Computed properties of Nb2Cd3Sb4 (P-43m)

This crystal was modelled from Nb2Cd3As4 (P-43m; itself a randomly generated crystal) by replacing As by Sb.

The geometry is from r2SCAN (VASP, 450 eV cutoff) under symmetry constraints. Values from PBEsol (VASP) and the machine-learned potential MACE-MPA-0 follow a separate relaxation.

Computing times, on virtual CPUs of a shared AMD EPYC server
Method | k-points | One run
r2SCAN (VASP) | 5×5×5 | not given
r2SCAN (GPAW) | 5×5×5 | 1.7 min on 6 CPUs
PBEsol (VASP) | 5×5×5 | not given
MS2 (VASP) | 5×5×5 | not given
MACE-MPA-0 | n/a | under 1 s on 1 CPU
One run is the wall time to compute the 9-atom cell from scratch, at fixed geometry with those k-points, plus any analysis of its bands, orbitals and charges, which differs between methods.

A machine-learned potential finds that this structure, once disturbed, distorts and gains at least 172 meV per atom. The density of states is a broadened average over interpolated bands, and can be 20% or more from the value at the Fermi level itself.

data_Nb2Cd3Sb4
_symmetry_space_group_name_H-M 'P-43m'
_symmetry_Int_Tables_number 215
_cell_length_a 6.407
_cell_length_b 6.407
_cell_length_c 6.407
_cell_angle_alpha 90
_cell_angle_beta 90
_cell_angle_gamma 90
loop_
_atom_site_label
_atom_site_fract_x
_atom_site_fract_y
_atom_site_fract_z
Sb1 0.2572 0.2572 0.2572
Nb1 0 0 0
Nb2 0.5 0.5 0.5
Cd1 0 0 0.5

Formation energy (eV/atom): r2SCAN gives 0.197, PBEsol gives 0.296, MACE-MPA-0 gives 0.156
Volume per atom (Å³): r2SCAN gives 29.22, PBEsol gives 28.42, MACE-MPA-0 gives 30.09
Bulk modulus (GPa): MACE-MPA-0 gives 57
Density of states at E_F (states/eV per atom): r2SCAN gives 0.75, PBEsol gives 0.76

It has no band gap in r2SCAN, and the states at the Fermi level are mainly Nb d.

At 0 K, MACE-MPA-0 finds a vibration that is very soft or unstable. In r2SCAN it is unstable against its elements.